Relaxed structures from a DFT study of interstitial Ni at the extrinsic stacking fault on (111) in Ge (Fd-3m)

They can include metastable forms, forms that only their symmetry keeps from distorting, and reference structures, such as a clean host or a free molecule. Many lattices were held, and may come from another functional. Learned potentials proposed many of the starting structures, and made any amorphous part.

A periodic cell with the fault and a point defect at one site (168 Ge and 1 Ni atoms), relaxed in r2SCAN:
169
Lattice="12.0491 -6.9566 0 0 13.9131 0 0 0 22.9983" pbc="T T T"
Ge 6.022 -3.475 2.434
Ge 10.039 -3.475 2.433
Ge -0.001 0.002 2.436
Ge 4.017 0.004 2.433
Ge 8.032 0.001 2.438
Ge 2.009 3.482 2.433
Ge 6.026 3.481 2.435
Ge 10.04 3.481 2.439
Ge -0.001 6.961 2.439
Ge 4.016 6.957 2.437
Ge 8.03 6.961 2.433
Ge 2.007 10.438 2.439
Ge 0 2.323 3.247
Ge 8.03 -4.632 3.25
Ge 2.011 -1.154 3.252
Ge 6.023 -1.157 3.255
Ge 10.042 -1.157 3.255
Ge 4.018 2.324 3.251
Ge 8.033 2.32 3.254
Ge 2.007 5.8 3.255
Ge 6.026 5.8 3.255
Ge 10.038 5.803 3.252
Ge 0 9.281 3.26
Ge 4.016 9.277 3.253
Ge 8.028 -4.627 5.707
Ge 6.021 -1.155 5.713
Ge 10.042 -1.154 5.713
Ge 2.016 -1.144 5.71
Ge -0.001 2.33 5.702
Ge 4.02 2.33 5.707
Ge 8.032 2.322 5.712
Ge 2.005 5.802 5.713
Ge 6.026 5.802 5.713
Ge 10.032 5.812 5.71
Ge -0.001 9.285 5.722
Ge 4.015 9.278 5.711
Ge 10.039 -5.779 6.522
Ge 4.015 -2.318 6.537
Ge 8.032 -2.309 6.533
Ge 2.01 1.178 6.523
Ge 6.023 1.165 6.536
Ge 10.04 1.164 6.538
Ge 0 4.643 6.539
Ge 4.017 4.647 6.534
Ge 8.033 4.639 6.537
Ge 2.009 8.12 6.537
Ge 6.025 8.122 6.535
Ge 0 11.62 6.515
Ge 10.027 -5.781 9
Ge 8.026 -2.31 9.013
Ge 10.042 1.14 9.017
Ge 2.022 1.176 9
Ge 6.021 1.158 9.017
Ge 0 4.623 9.021
Ge 4.023 4.647 9.013
Ge 8.024 4.607 9.02
Ge 2.007 8.097 9.016
Ge 6.028 8.115 9.016
Ge 0 11.547 8.982
Ge 4.026 11.564 9.02
Ge 8.025 -4.623 9.831
Ge 6.017 -1.16 9.84
Ge 10.039 -1.172 9.84
Ge 2.05 -1.14 9.808
Ge -0.001 2.299 9.844
Ge 4.022 2.334 9.831
Ge 8.036 2.295 9.85
Ge 2.008 5.785 9.84
Ge 6.03 5.797 9.84
Ge 9.997 5.816 9.807
Ge -0.001 9.25 9.835
Ge 4.011 9.252 9.849
Ni -0.001 12.772 11.061
Ge 8.038 -4.612 12.285
Ge 2.048 -1.177 12.326
Ge 6.019 -1.157 12.294
Ge 10.041 -1.145 12.295
Ge 0.001 2.348 12.301
Ge 4.013 2.344 12.285
Ge 8.027 2.307 12.304
Ge 2.01 5.812 12.294
Ge 6.032 5.799 12.294
Ge 10.001 5.78 12.325
Ge 0 9.296 12.292
Ge 4.023 9.263 12.303
Ge 6.021 -3.475 13.117
Ge 10.041 -3.457 13.118
Ge 4.023 0.031 13.114
Ge 8.026 -0.007 13.121
Ge 2.008 3.5 13.118
Ge 6.028 3.482 13.118
Ge 10.027 3.464 13.134
Ge 0 6.973 13.113
Ge 4.023 6.95 13.121
Ge 8.025 6.988 13.113
Ge 2.021 10.421 13.133
Ge 0 0.051 13.156
Ge 10.039 -3.482 15.597
Ge 4.015 -0.001 15.597
Ge 8.031 -0.009 15.601
Ge 2.009 3.474 15.598
Ge 6.025 3.473 15.599
Ge 10.038 3.46 15.611
Ge 4.016 6.947 15.6
Ge -0.001 6.951 15.595
Ge 8.033 6.956 15.596
Ge 2.01 10.416 15.611
Ge 6.023 10.43 15.598
Ge -0.001 13.887 15.622
Ge 6.022 -1.164 16.421
Ge 10.043 -1.164 16.421
Ge 0 2.31 16.413
Ge 4.017 2.316 16.423
Ge 8.028 2.308 16.427
Ge 2.006 5.792 16.421
Ge 6.027 5.793 16.421
Ge 10.032 5.782 16.424
Ge 0 9.264 16.432
Ge 4.021 9.264 16.426
Ge 8.033 9.273 16.423
Ge 2.017 12.738 16.424
Ge 6.021 -1.164 18.879
Ge 10.041 -1.163 18.88
Ge -0.001 2.312 18.875
Ge 4.015 2.316 18.881
Ge 8.029 2.313 18.884
Ge 2.006 5.793 18.879
Ge 6.025 5.793 18.879
Ge 10.037 5.79 18.882
Ge -0.001 9.269 18.888
Ge 4.018 9.269 18.883
Ge 8.032 9.273 18.88
Ge 2.009 12.747 18.882
Ge 8.032 -2.321 19.697
Ge 2.007 1.155 19.696
Ge 6.022 1.155 19.7
Ge 10.039 1.155 19.702
Ge -0.001 4.633 19.696
Ge 4.016 4.636 19.697
Ge 8.031 4.632 19.701
Ge 2.009 8.111 19.701
Ge 6.026 8.111 19.699
Ge 10.04 8.112 19.696
Ge -0.001 11.591 19.699
Ge 4.017 11.588 19.701
Ge 10.04 -5.798 22.155
Ge 8.031 -2.319 22.155
Ge 12.048 -2.32 22.156
Ge 2.006 1.158 22.155
Ge 6.023 1.157 22.158
Ge 10.039 1.158 22.16
Ge 4.016 4.637 22.155
Ge 8.032 4.636 22.159
Ge 12.048 4.636 22.158
Ge 2.008 8.114 22.159
Ge 6.024 8.114 22.157
Ge 4.015 11.592 22.158
Ge 6.024 -3.479 22.975
Ge 10.039 -3.478 22.973
Ge 4.015 0 22.974
Ge 8.031 -0.002 22.978
Ge 2.008 3.478 22.973
Ge 6.024 3.478 22.975
Ge 10.041 3.477 22.978
Ge -0.001 6.956 22.977
Ge 4.017 6.955 22.977
Ge 8.032 6.956 22.974
Ge 2.007 10.434 22.978
Ge -0.001 13.912 22.975

A periodic cell with the fault and a point defect at one site (168 Ge and 1 Ni atoms), relaxed in r2SCAN:
169
Lattice="12.0491 -6.9566 0 0 13.9131 0 0 0 22.9983" pbc="T T T"
Ge 10.043 -3.48 2.44
Ge 0 0.001 2.437
Ge 4.017 -0.032 2.42
Ge 8.034 0.001 2.437
Ge 12.048 0 2.436
Ge 1.993 3.485 2.421
Ge 6.039 3.485 2.421
Ge 10.038 3.477 2.44
Ge 4.016 6.958 2.433
Ge 8.034 6.956 2.437
Ge 2.007 10.427 2.427
Ge 6.025 10.427 2.428
Ge 6.032 -1.172 3.246
Ge 4.016 2.306 3.162
Ge 2.003 12.741 3.246
Ge 8.034 -4.638 3.254
Ge 10.042 -1.159 3.257
Ge 0.003 2.318 3.267
Ge 8.031 2.318 3.267
Ge 2.01 5.801 3.254
Ge 6.024 5.801 3.254
Ge 10.042 5.797 3.256
Ge 0 9.275 3.254
Ge 4.017 9.276 3.254
Ge 4.015 2.399 5.583
Ge 8.038 -4.628 5.713
Ge 6.025 -1.169 5.7
Ge 10.038 -1.151 5.715
Ge 0.006 2.335 5.731
Ge 8.027 2.335 5.731
Ge 12.044 2.328 5.712
Ge 2.005 5.821 5.713
Ge 6.027 5.822 5.713
Ge 10.043 5.806 5.715
Ge 4.016 9.285 5.714
Ge 2.008 12.744 5.701
Ge 10.044 -5.789 6.538
Ge 4.017 -2.31 6.536
Ge 8.035 -2.313 6.537
Ge 2.009 1.143 6.502
Ge 6.027 1.143 6.502
Ge 10.04 1.168 6.538
Ge 0.004 4.658 6.538
Ge 4.017 4.668 6.526
Ge 8.029 4.658 6.538
Ge 2.004 8.135 6.536
Ge 6.03 8.136 6.536
Ge -0.001 11.6 6.536
Ni 4.02 1.632 7.776
Ge 10.044 -5.79 9.017
Ge 4.018 -2.311 9.017
Ge 8.035 -2.314 9.018
Ge 10.04 1.167 9.017
Ge 0.004 4.657 9.016
Ge 4.017 4.668 9.027
Ge 8.03 4.657 9.016
Ge 2.004 8.135 9.017
Ge 6.03 8.135 9.017
Ge -0.001 11.599 9.017
Ge 2.008 1.143 9.05
Ge 6.027 1.142 9.05
Ge 8.038 -4.629 9.841
Ge 10.038 -1.151 9.84
Ge 0.006 2.334 9.822
Ge 8.027 2.334 9.822
Ge 12.044 2.327 9.84
Ge 2.005 5.821 9.84
Ge 6.028 5.821 9.84
Ge 10.043 5.804 9.839
Ge 4.016 9.285 9.839
Ge 6.024 -1.17 9.853
Ge 2.008 12.744 9.852
Ge 4.015 2.398 9.968
Ge 8.035 -4.639 12.295
Ge 6.032 -1.173 12.303
Ge 10.042 -1.161 12.294
Ge 0.003 2.316 12.282
Ge 8.032 2.317 12.282
Ge 2.011 5.8 12.294
Ge 6.025 5.8 12.295
Ge 10.042 5.795 12.294
Ge 0.001 9.273 12.294
Ge 4.018 9.275 12.294
Ge 2.003 12.74 12.302
Ge 4.017 2.304 12.385
Ge 10.043 -3.482 13.113
Ge 0 0 13.115
Ge 4.016 -0.034 13.132
Ge 8.033 0 13.116
Ge 1.994 3.484 13.13
Ge 6.039 3.484 13.13
Ge 10.04 3.474 13.113
Ge -0.001 6.955 13.116
Ge 4.017 6.957 13.118
Ge 8.035 6.955 13.117
Ge 2.007 10.425 13.125
Ge 6.027 10.425 13.126
Ge 10.041 -3.479 15.595
Ge 0 0.001 15.595
Ge 4.016 -0.006 15.61
Ge 8.032 0.001 15.596
Ge 12.048 0 15.597
Ge 2.002 3.481 15.607
Ge 6.03 3.481 15.608
Ge 10.04 3.478 15.595
Ge 4.016 6.955 15.597
Ge 8.034 6.957 15.597
Ge 2.008 10.43 15.602
Ge 6.025 10.431 15.603
Ge 8.036 -4.638 16.421
Ge 12.046 -4.639 16.424
Ge 6.028 -1.162 16.423
Ge 10.04 -1.159 16.417
Ge 4.017 2.32 16.419
Ge 8.037 2.318 16.424
Ge 12.048 2.318 16.42
Ge 2.008 5.8 16.422
Ge 6.026 5.8 16.422
Ge 10.043 5.797 16.417
Ge 4.017 9.272 16.423
Ge 2.005 12.751 16.423
Ge 8.034 -4.638 18.879
Ge 12.047 -4.639 18.88
Ge 6.027 -1.161 18.88
Ge 10.039 -1.159 18.875
Ge 4.016 2.318 18.878
Ge 8.035 2.318 18.88
Ge 12.048 2.318 18.879
Ge 2.007 5.798 18.878
Ge 6.025 5.798 18.878
Ge 10.043 5.798 18.875
Ge 4.017 9.272 18.879
Ge 2.006 12.752 18.88
Ge 10.041 -5.798 19.699
Ge 8.035 -2.319 19.699
Ge 12.046 -2.317 19.692
Ge 2.008 1.159 19.695
Ge 6.026 1.159 19.695
Ge 10.042 1.159 19.698
Ge 4.017 4.638 19.694
Ge 8.036 4.639 19.692
Ge 12.048 4.637 19.699
Ge 2.008 8.115 19.696
Ge 6.027 8.115 19.696
Ge 4.017 11.591 19.691
Ge 12.044 -2.315 22.148
Ge 8.039 4.642 22.148
Ge 4.016 11.589 22.147
Ge 10.041 -5.796 22.157
Ge 8.034 -2.319 22.159
Ge 2.007 1.16 22.153
Ge 6.027 1.16 22.154
Ge 10.041 1.16 22.157
Ge 4.016 4.639 22.152
Ge 2.007 8.114 22.153
Ge 6.026 8.114 22.153
Ge -0.001 11.594 22.158
Ge 10.043 -3.478 22.978
Ge 0 0.001 22.976
Ge 4.017 -0.004 22.962
Ge 8.034 0.002 22.977
Ge 2.003 3.483 22.962
Ge 6.032 3.484 22.963
Ge 10.04 3.478 22.978
Ge 0 6.957 22.975
Ge 4.017 6.958 22.972
Ge 8.034 6.957 22.976
Ge 2.009 10.432 22.969
Ge 6.025 10.432 22.969

A periodic cell with the fault and a point defect at one site (168 Ge and 1 Ni atoms), relaxed in r2SCAN:
169
Lattice="12.0491 -6.9566 0 0 13.9131 0 0 0 22.9983" pbc="T T T"
Ni 0.997 1.742 1.203
Ge 6.016 -3.473 2.437
Ge 10.021 -3.466 2.444
Ge 4.002 0.009 2.432
Ge 8.023 0.005 2.437
Ge 12.026 0.009 2.428
Ge 6.042 3.477 2.446
Ge 10.044 3.484 2.436
Ge 4.014 6.951 2.437
Ge 8.014 6.972 2.427
Ge 2.019 10.421 2.446
Ge 2.046 3.505 2.469
Ge 12.046 6.912 2.47
Ge 8.019 -4.627 3.258
Ge 12.013 -4.615 3.293
Ge 6.013 -1.152 3.253
Ge 10.026 -1.151 3.258
Ge 4.038 2.322 3.27
Ge 8.045 2.319 3.261
Ge 1.987 5.822 3.253
Ge 6.022 5.795 3.257
Ge 10.011 5.805 3.252
Ge 0.001 9.28 3.257
Ge 4.023 9.266 3.261
Ge 2.017 12.734 3.27
Ge 8.039 -4.641 5.716
Ge 6.029 -1.162 5.713
Ge 10.045 -1.164 5.716
Ge 0.024 2.305 5.738
Ge 4.036 2.314 5.724
Ge 8.043 2.313 5.719
Ge 2.01 5.795 5.714
Ge 6.031 5.793 5.716
Ge 10.043 5.796 5.713
Ge 0.007 9.272 5.716
Ge 4.026 9.269 5.719
Ge 2.022 12.738 5.725
Ge 10.049 -5.801 6.538
Ge 4.03 -2.328 6.546
Ge 8.037 -2.321 6.538
Ge 2.034 1.145 6.542
Ge 6.039 1.153 6.546
Ge 10.051 1.155 6.541
Ge 0.007 4.634 6.539
Ge 4.021 4.636 6.537
Ge 8.039 4.632 6.54
Ge 2.016 8.114 6.54
Ge 6.033 8.111 6.541
Ge 0.004 11.592 6.537
Ge 10.043 -5.799 9.02
Ge 4.023 -2.323 9.024
Ge 8.036 -2.321 9.019
Ge 2.014 1.156 9.022
Ge 6.031 1.156 9.024
Ge 10.046 1.157 9.02
Ge 0.002 4.637 9.02
Ge 4.019 4.637 9.018
Ge 8.035 4.636 9.02
Ge 2.011 8.115 9.02
Ge 6.029 8.113 9.02
Ge 0.002 11.592 9.018
Ge 8.035 -4.64 9.841
Ge 6.028 -1.162 9.844
Ge 10.043 -1.162 9.841
Ge 0.003 2.317 9.839
Ge 4.021 2.317 9.841
Ge 8.037 2.317 9.842
Ge 2.01 5.795 9.841
Ge 6.027 5.795 9.841
Ge 10.043 5.795 9.841
Ge 0.002 9.274 9.841
Ge 4.02 9.271 9.842
Ge 2.011 12.749 9.841
Ge 8.034 -4.638 12.295
Ge 2.01 -1.161 12.294
Ge 6.027 -1.16 12.295
Ge 10.043 -1.159 12.295
Ge 0.003 2.318 12.294
Ge 4.019 2.319 12.295
Ge 8.036 2.319 12.295
Ge 2.011 5.797 12.295
Ge 6.027 5.797 12.295
Ge 10.044 5.796 12.294
Ge 0.003 9.275 12.295
Ge 4.019 9.274 12.295
Ge 6.025 -3.479 13.114
Ge 10.042 -3.479 13.113
Ge 0.002 -0.001 13.116
Ge 4.018 -0.001 13.115
Ge 8.033 0 13.115
Ge 2.01 3.477 13.117
Ge 6.027 3.478 13.115
Ge 10.043 3.477 13.116
Ge 0.002 6.955 13.115
Ge 4.018 6.955 13.117
Ge 8.035 6.955 13.115
Ge 2.01 10.433 13.115
Ge 6.021 -3.477 15.593
Ge 10.037 -3.476 15.592
Ge -0.001 0 15.596
Ge 4.016 0.001 15.595
Ge 8.029 0.002 15.593
Ge 2.007 3.479 15.597
Ge 6.023 3.48 15.594
Ge 10.04 3.478 15.596
Ge -0.001 6.956 15.596
Ge 4.016 6.957 15.596
Ge 8.033 6.957 15.596
Ge 2.006 10.435 15.595
Ge 8.029 -4.635 16.413
Ge 12.046 -4.635 16.415
Ge 2.009 -1.159 16.418
Ge 6.024 -1.158 16.418
Ge 10.037 -1.156 16.412
Ge 4.017 2.319 16.418
Ge 8.031 2.321 16.417
Ge 2.009 5.798 16.419
Ge 6.025 5.798 16.418
Ge 10.041 5.797 16.419
Ge 0 9.275 16.418
Ge 4.014 9.277 16.417
Ge 8.021 -4.632 18.868
Ge 12.025 -4.624 18.873
Ge 2.004 -1.156 18.877
Ge 6.022 -1.158 18.877
Ge 10.03 -1.152 18.868
Ge 4.011 2.321 18.877
Ge 8.026 2.323 18.874
Ge 12.044 2.32 18.876
Ge 2.007 5.799 18.878
Ge 6.021 5.801 18.876
Ge 10.039 5.798 18.878
Ge 4.01 9.279 18.874
Ge 4.014 -2.316 19.695
Ge 8.03 -2.317 19.697
Ge 12.037 -2.304 19.685
Ge 1.986 1.173 19.674
Ge 6.021 1.161 19.694
Ge 10.034 1.164 19.692
Ge 4.016 4.638 19.698
Ge 8.029 4.641 19.695
Ge 2.004 8.119 19.695
Ge 6.017 8.12 19.692
Ge 10.023 8.119 19.686
Ge 0.001 11.595 19.697
Ge 12.042 -2.298 22.141
Ge 2.045 1.138 22.12
Ge 10.02 8.112 22.141
Ge 4.034 -2.327 22.154
Ge 8.046 -2.326 22.158
Ge 6.04 1.149 22.153
Ge 10.036 1.168 22.15
Ge 4.05 4.629 22.16
Ge 8.038 4.639 22.154
Ge 2.01 8.111 22.155
Ge 6.015 8.115 22.15
Ge 0.024 11.569 22.159
Ge 2.014 3.526 22.943
Ge 12.011 6.929 22.943
Ge 6.036 -3.484 22.976
Ge 10.058 -3.487 22.98
Ge 4.037 -0.011 22.969
Ge 8.043 -0.006 22.976
Ge 12.041 0.014 22.967
Ge 6.046 3.462 22.986
Ge 10.046 3.483 22.976
Ge 4.016 6.951 22.976
Ge 8.017 6.958 22.967
Ge 2.033 10.426 22.985

A periodic cell with the fault and a point defect at one site (168 Ge and 1 Ni atoms), relaxed in r2SCAN:
169
Lattice="12.0491 -6.9566 0 0 13.9131 0 0 0 22.9983" pbc="T T T"
Ge 12.006 -6.931 0.005
Ge 6.035 -3.483 0.004
Ge 4.053 0.021 0.006
Ge 2.008 3.491 0.004
Ge 10.029 3.473 0.005
Ge 2.007 10.388 0.006
Ge 10.038 -3.478 2.434
Ge 8.03 0.003 2.434
Ge 12.047 0 2.435
Ge 6.023 3.479 2.435
Ge 4.012 6.958 2.434
Ge 8.03 6.959 2.434
Ge 12.034 -6.948 2.456
Ge 6.019 -3.474 2.459
Ge 4.026 0.008 2.457
Ge 2.006 3.475 2.459
Ge 10.043 3.482 2.46
Ge 2.006 10.421 2.457
Ge 2.006 -1.158 3.24
Ge 8.032 -4.637 3.258
Ge 12.041 -4.633 3.271
Ge 6.029 -1.154 3.272
Ge 10.039 -1.159 3.251
Ge 4.021 2.324 3.271
Ge 8.029 2.32 3.259
Ge 12.047 2.312 3.272
Ge 2.006 5.8 3.258
Ge 6.022 5.799 3.251
Ge 10.032 5.802 3.272
Ge 4.015 9.27 3.272
Ge 8.032 -4.637 5.717
Ge 12.046 -4.632 5.725
Ge 2.006 -1.158 5.705
Ge 6.026 -1.158 5.726
Ge 10.038 -1.157 5.712
Ge 4.015 2.324 5.725
Ge 8.029 2.32 5.717
Ge 12.043 2.318 5.726
Ge 2.005 5.801 5.717
Ge 6.021 5.799 5.712
Ge 10.034 5.798 5.726
Ge 4.016 9.274 5.726
Ge 10.039 -5.795 6.542
Ge 4.013 -2.316 6.537
Ge 8.034 -2.319 6.541
Ge 12.046 -2.313 6.54
Ge 2.006 1.16 6.537
Ge 6.023 1.162 6.543
Ge 10.036 1.159 6.541
Ge 4.014 4.644 6.54
Ge 8.027 4.639 6.541
Ge 2.006 8.118 6.543
Ge 6.026 8.116 6.54
Ge 0 11.598 6.537
Ge 10.039 -5.795 9.02
Ge 4.014 -2.317 9.017
Ge 8.032 -2.318 9.019
Ge 12.046 -2.315 9.019
Ge 2.006 1.161 9.016
Ge 6.023 1.162 9.02
Ge 10.037 1.16 9.019
Ge 4.014 4.641 9.019
Ge 8.028 4.639 9.019
Ge 12.047 4.64 9.017
Ge 2.005 8.118 9.02
Ge 6.024 8.116 9.019
Ge 8.03 -4.637 9.839
Ge 12.046 -4.635 9.838
Ge 2.006 -1.158 9.838
Ge 6.022 -1.158 9.838
Ge 10.037 -1.158 9.84
Ge 4.013 2.321 9.838
Ge 8.029 2.321 9.84
Ge 12.045 2.321 9.839
Ge 2.005 5.799 9.839
Ge 6.021 5.798 9.839
Ge 10.037 5.798 9.838
Ge 4.013 9.276 9.838
Ge 8.03 -4.636 12.29
Ge 12.046 -4.636 12.291
Ge 2.007 -1.158 12.29
Ge 6.023 -1.158 12.291
Ge 10.039 -1.158 12.291
Ge 4.015 2.32 12.291
Ge 8.031 2.321 12.291
Ge 12.047 2.32 12.292
Ge 2.005 5.798 12.29
Ge 6.022 5.798 12.29
Ge 10.038 5.799 12.291
Ge 4.014 9.276 12.291
Ge 12.047 -6.956 13.112
Ge 6.022 -3.478 13.11
Ge 10.036 -3.476 13.111
Ge 4.013 0.001 13.112
Ge 8.032 0.002 13.111
Ge 12.046 0 13.112
Ge 2.005 3.48 13.109
Ge 6.023 3.48 13.111
Ge 10.037 3.48 13.11
Ge 4.013 6.955 13.111
Ge 8.028 6.958 13.111
Ge 2.005 10.436 13.113
Ge 10.034 -3.475 15.589
Ge 4.012 -0.001 15.592
Ge 8.034 0.002 15.589
Ge 12.045 -0.004 15.59
Ge 2.005 3.479 15.586
Ge 6.025 3.481 15.589
Ge 10.037 3.478 15.588
Ge 4.013 6.952 15.589
Ge 8.026 6.959 15.589
Ge 12.047 6.956 15.591
Ge 2.005 10.436 15.592
Ge 6.021 10.435 15.587
Ge 8.029 -4.636 16.412
Ge 12.044 -4.634 16.403
Ge 2.006 -1.159 16.423
Ge 6.026 -1.158 16.404
Ge 10.038 -1.159 16.418
Ge 4.017 2.322 16.403
Ge 8.032 2.321 16.413
Ge 12.045 2.316 16.404
Ge 2.006 5.795 16.413
Ge 6.022 5.798 16.418
Ge 10.035 5.799 16.403
Ge 4.015 9.272 16.403
Ge 12.045 -4.63 18.857
Ge 6.029 -1.162 18.858
Ge 10.038 -1.16 18.879
Ge 4.014 2.327 18.857
Ge 8.031 2.32 18.872
Ge 12.039 2.314 18.858
Ge 2.005 5.795 18.871
Ge 6.021 5.797 18.878
Ge 10.031 5.793 18.857
Ge 4.019 9.27 18.857
Ge 8.028 9.277 18.871
Ge 2.005 12.754 18.888
Ge 8.03 -2.32 19.696
Ge 12.048 -2.319 19.695
Ge 2.006 1.175 19.671
Ge 6.017 1.158 19.671
Ge 10.037 1.16 19.696
Ge 4.013 4.639 19.696
Ge 8.03 4.637 19.696
Ge 12.034 4.631 19.672
Ge 2.005 8.12 19.67
Ge 6.022 8.117 19.695
Ge 10.042 8.114 19.669
Ge 4.027 11.587 19.671
Ge 2.005 1.209 22.122
Ge 6.029 1.164 22.126
Ge 12.005 4.613 22.124
Ge 2.003 8.105 22.125
Ge 10.027 8.12 22.124
Ge 4.057 11.569 22.123
Ge 8.03 -2.318 22.157
Ge 10.039 1.161 22.158
Ge -0.001 4.634 22.157
Ge 4.013 4.638 22.158
Ge 8.032 4.638 22.158
Ge 6.02 8.119 22.157
Ni 2.004 12.754 22.549
Ge 10.041 -3.482 22.97
Ge 8.028 0.001 22.971
Ge 12.047 0.001 22.971
Ge 6.021 3.477 22.971
Ge 4.012 6.961 22.971
Ge 8.031 6.957 22.97

A periodic cell with the fault and a point defect at one site (168 Ge and 1 Ni atoms), relaxed in r2SCAN:
169
Lattice="12.0491 -6.9566 0 0 13.9131 0 0 0 22.9983" pbc="T T T"
Ge 6.019 -3.476 2.431
Ge 10.04 -3.478 2.433
Ge 0 0 2.429
Ge 4.017 0 2.434
Ge 8.033 0 2.435
Ge 2.009 3.479 2.434
Ge 6.029 3.481 2.431
Ge 10.04 3.477 2.433
Ge 0 6.95 2.431
Ge 4.016 6.956 2.435
Ge 8.032 6.957 2.433
Ge 2.007 10.433 2.434
Ge 8.027 -4.634 3.243
Ge 2.008 -1.159 3.248
Ge 0 2.318 3.247
Ge 4.023 2.323 3.243
Ge 10.042 5.798 3.247
Ge 0 9.268 3.243
Ge 6.026 -1.158 3.254
Ge 10.04 -1.16 3.254
Ge 8.034 2.318 3.254
Ge 2.01 5.797 3.254
Ge 6.024 5.799 3.254
Ge 4.016 9.274 3.254
Ge 12.048 -4.645 5.703
Ge 6.026 -1.157 5.713
Ge 10.036 -1.16 5.713
Ge 4.026 2.324 5.697
Ge 8.033 2.314 5.713
Ge 12.048 2.305 5.697
Ge 2.011 5.796 5.713
Ge 6.021 5.799 5.713
Ge 10.045 5.799 5.703
Ge 4.014 9.271 5.713
Ge 8.021 9.28 5.697
Ge 2.002 12.755 5.704
Ge 10.029 -5.791 6.513
Ge 4.012 -2.317 6.516
Ge 8.031 -2.322 6.539
Ge 2.02 1.166 6.512
Ge 6.023 1.161 6.538
Ge 10.043 1.158 6.539
Ge 0 4.632 6.516
Ge 4.018 4.635 6.539
Ge 8.037 4.639 6.516
Ge 2.005 8.115 6.539
Ge 6.025 8.118 6.539
Ge 0 11.579 6.513
Ge 9.999 -5.774 8.979
Ge 4.027 -2.324 8.991
Ge 8.032 -2.324 9.021
Ge 2.047 1.181 8.978
Ge 6.022 1.16 9.021
Ge 10.04 1.157 9.022
Ge 0.001 4.648 8.992
Ge 4.016 4.634 9.022
Ge 8.024 4.632 8.991
Ge 2.004 8.117 9.022
Ge 6.022 8.116 9.022
Ge 0 11.544 8.978
Ni 0.001 13.91 9.425
Ge 6.022 -1.16 9.838
Ge 10.04 -1.166 9.838
Ge 8.032 2.319 9.838
Ge 2.007 5.794 9.838
Ge 6.025 5.796 9.838
Ge 4.011 9.277 9.838
Ge 12.046 -4.592 9.867
Ge 4.021 2.321 9.865
Ge 12.044 2.306 9.865
Ge 9.999 5.773 9.867
Ge 8.021 9.277 9.865
Ge 2.047 12.726 9.867
Ge 8.037 -4.641 12.316
Ge 2.021 -1.167 12.315
Ge 6.025 -1.16 12.294
Ge 10.041 -1.159 12.295
Ge -0.001 2.333 12.316
Ge 4.01 2.315 12.316
Ge 8.03 2.319 12.294
Ge 12.048 2.325 12.316
Ge 2.007 5.799 12.295
Ge 6.023 5.796 12.294
Ge 10.028 5.79 12.316
Ge 4.017 9.276 12.295
Ge 6.023 -3.478 13.12
Ge 10.038 -3.472 13.134
Ge 4.022 -0.004 13.135
Ge 8.031 0 13.115
Ge 12.048 -0.001 13.12
Ge 2.007 3.485 13.134
Ge 6.023 3.478 13.12
Ge 10.033 3.473 13.134
Ge 4.015 6.957 13.115
Ge 8.024 6.953 13.135
Ge 12.048 6.955 13.103
Ge 2.012 10.43 13.135
Ge 6.022 -3.477 15.601
Ge 10.037 -3.476 15.611
Ge -0.001 0.001 15.588
Ge 4.019 0.001 15.611
Ge 8.032 0 15.597
Ge 12.048 -0.001 15.601
Ge 2.009 3.482 15.611
Ge 6.024 3.48 15.601
Ge 10.038 3.475 15.61
Ge 4.015 6.957 15.597
Ge 8.027 6.958 15.611
Ge 2.008 10.432 15.611
Ge 8.03 -4.636 16.428
Ge 2.006 -1.157 16.421
Ge 6.027 -1.159 16.425
Ge 10.039 -1.157 16.426
Ge -0.001 2.317 16.422
Ge 4.018 2.321 16.427
Ge 8.03 2.317 16.425
Ge 2.009 5.801 16.426
Ge 6.021 5.798 16.425
Ge 10.042 5.799 16.42
Ge -0.001 9.273 16.428
Ge 4.018 9.274 16.426
Ge 8.031 -4.636 18.884
Ge 2.006 -1.158 18.879
Ge 6.026 -1.159 18.882
Ge 10.04 -1.157 18.882
Ge -0.001 2.319 18.879
Ge 4.017 2.321 18.884
Ge 8.031 2.319 18.882
Ge 2.007 5.8 18.883
Ge 6.022 5.798 18.882
Ge 10.042 5.799 18.878
Ge -0.001 9.275 18.884
Ge 4.017 9.275 18.882
Ge 10.04 -5.796 19.698
Ge 4.016 -2.317 19.695
Ge 8.033 -2.318 19.7
Ge 2.008 1.161 19.698
Ge 6.024 1.16 19.7
Ge 10.04 1.161 19.7
Ge 0 4.638 19.695
Ge 4.015 4.64 19.7
Ge 8.033 4.64 19.694
Ge 2.009 8.118 19.701
Ge 6.024 8.117 19.7
Ge 0 11.595 19.698
Ge 10.039 -5.796 22.156
Ge 4.014 -2.318 22.153
Ge 8.032 -2.318 22.158
Ge 2.008 1.161 22.156
Ge 6.025 1.16 22.158
Ge 10.04 1.159 22.158
Ge -0.001 4.637 22.153
Ge 4.016 4.639 22.158
Ge 8.034 4.639 22.152
Ge 2.008 8.116 22.158
Ge 6.024 8.116 22.158
Ge -0.001 11.594 22.156
Ge 6.022 -3.476 22.972
Ge 10.041 -3.477 22.974
Ge 0 0.001 22.971
Ge 4.017 0.001 22.974
Ge 8.033 0.001 22.976
Ge 2.008 3.48 22.974
Ge 6.027 3.481 22.972
Ge 10.04 3.479 22.974
Ge 0 6.954 22.972
Ge 4.016 6.957 22.976
Ge 8.032 6.957 22.974
Ge 2.008 10.436 22.974
